Relaxed crystal structures

Sn4As3Se (I4/mmm), relaxed in r2SCAN:
{"group": "I4/mmm", "cell": {"a": 5.783, "c": 11.727}, "sites": [["Sn", "4c", 0, 0.5, 0], ["Sn", "4e", 0, 0, 0.2408], ["As", "2a", 0, 0, 0], ["As", "4d", 0, 0.5, 0.25], ["Se", "2b", 0, 0, 0.5]]}

Sn4As3Se (I4/mmm), relaxed in PBEsol:
{"group": "I4/mmm", "cell": {"a": 5.743, "c": 11.617}, "sites": [["Sn", "4c", 0, 0.5, 0], ["Sn", "4e", 0, 0, 0.2423], ["As", "2a", 0, 0, 0], ["As", "4d", 0, 0.5, 0.25], ["Se", "2b", 0, 0, 0.5]]}

NaSn4As3 (R-3m), relaxed in r2SCAN:
{"group": "R-3m", "cell": {"a": 4.106, "c": 43.027}, "sites": [["Na", "3a", 0, 0, 0], ["As", "6c", 0, 0, 0.3803], ["Sn", "6c", 0, 0, 0.2556], ["Sn", "6c", 0, 0, 0.1298], ["As", "3b", 0, 0, 0.5]]}

SrCu4As3 (P4/mmm), relaxed in r2SCAN:
{"group": "P4/mmm", "cell": {"a": 4.207, "c": 7.82}, "sites": [["Sr", "1a", 0, 0, 0], ["Cu", "4i", 0, 0.5, 0.3295], ["As", "2h", 0.5, 0.5, 0.166], ["As", "1b", 0, 0, 0.5]]}

Sn4As3Se (R-3m), relaxed in r2SCAN:
{"group": "R-3m", "cell": {"a": 4.083, "c": 40.645}, "sites": [["Se", "3a", 0, 0, 0], ["Sn", "6c", 0, 0, 0.3783], ["As", "6c", 0, 0, 0.2495], ["Sn", "6c", 0, 0, 0.126], ["As", "3b", 0, 0, 0.5]]}

Lu4GeAs3 (Pm-3m), relaxed in r2SCAN:
{"group": "Pm-3m", "cell": {"a": 5.683}, "sites": [["Ge", "1a", 0, 0, 0], ["As", "3c", 0, 0.5, 0.5], ["Lu", "1b", 0.5, 0.5, 0.5], ["Lu", "3d", 0.5, 0, 0]]}

Pd4SbAs3 (P-6m2), relaxed in PBEsol:
{"group": "P-6m2", "cell": {"a": 3.845, "c": 11.17}, "sites": [["Sb", "1c", "1/3", "2/3", 0], ["Pd", "2g", 0, 0, 0.1327], ["As", "2i", "2/3", "1/3", 0.2587], ["Pd", "2g", 0, 0, 0.3775], ["As", "1d", "1/3", "2/3", 0.5]]}

SnSb4As3 (R3m), relaxed in r2SCAN:
{"group": "R3m", "cell": {"a": 8.192, "c": 11.676}, "sites": [["Sn", "3a", 0, 0, 0.985], ["Sb", "9b", 0.506, 0.494, -0.0017], ["Sb", "3a", 0, 0, 0.4634], ["As", "9b", 0.4988, 0.5012, 0.4465]]}

GeSb4As3 (R3m), relaxed in r2SCAN:
{"group": "R3m", "cell": {"a": 8.033, "c": 11.469}, "sites": [["Sb", "3a", 0, 0, 0], ["Sb", "9b", 0.4987, 0.5013, 0.0037], ["Ge", "3a", 0, 0, 0.4668], ["As", "9b", 0.4993, 0.5007, 0.4548]]}

SnSb4As3 (R3m), relaxed in r2SCAN:
{"group": "R3m", "cell": {"a": 4.084, "c": 46.005}, "sites": [["As", "3a", 0, 0, 0], ["Sn", "3a", 0, 0, 0.3616], ["As", "3a", 0, 0, 0.7443], ["Sb", "3a", 0, 0, 0.1081], ["Sb", "3a", 0, 0, 0.4981], ["Sb", "3a", 0, 0, 0.8667], ["As", "3a", 0, 0, 0.2526], ["Sb", "3a", 0, 0, 0.6164]]}

SnBi4As3 (R3m), relaxed in r2SCAN:
{"group": "R3m", "cell": {"a": 8.406, "c": 12.247}, "sites": [["Sn", "3a", 0, 0, 0.988], ["Bi", "9b", 0.5063, 0.4937, -0.0123], ["Bi", "3a", 0, 0, 0.4554], ["As", "9b", 0.5009, 0.4991, 0.4365]]}

SnSb4As3 (P-3m1), relaxed in r2SCAN:
{"group": "P-3m1", "cell": {"a": 4.137, "c": 30.96}, "sites": [["Sn", "2c", 0, 0, 0.0462], ["As", "2d", "1/3", "2/3", 0.0842], ["Sb", "2d", "2/3", "1/3", 0.165], ["As", "2c", 0, 0, 0.2085], ["Sb", "2d", "1/3", "2/3", 0.2828], ["As", "2d", "2/3", "1/3", 0.3264], ["Sb", "2c", 0, 0, 0.4029], ["Sb", "2d", "1/3", "2/3", 0.4542]]}

SnSb4As3 (Pm), relaxed in r2SCAN:
{"group": "Pm", "cell": {"a": 7.086, "b": 4.069, "c": 8.149, "beta": 107.54}, "sites": [["As", "1a", 0, 0, 0], ["As", "1b", 0.5001, 0.5, 0.0043], ["Sn", "1a", 0.728, 0, 0.1782], ["Sb", "1b", 0.2279, 0.5, 0.172], ["Sb", "1b", 0.9885, 0.5, 0.4859], ["As", "1a", 0.4985, 0, 0.5083], ["Sb", "1a", 0.2406, 0, 0.6931], ["Sb", "1b", 0.7195, 0.5, 0.6895]]}
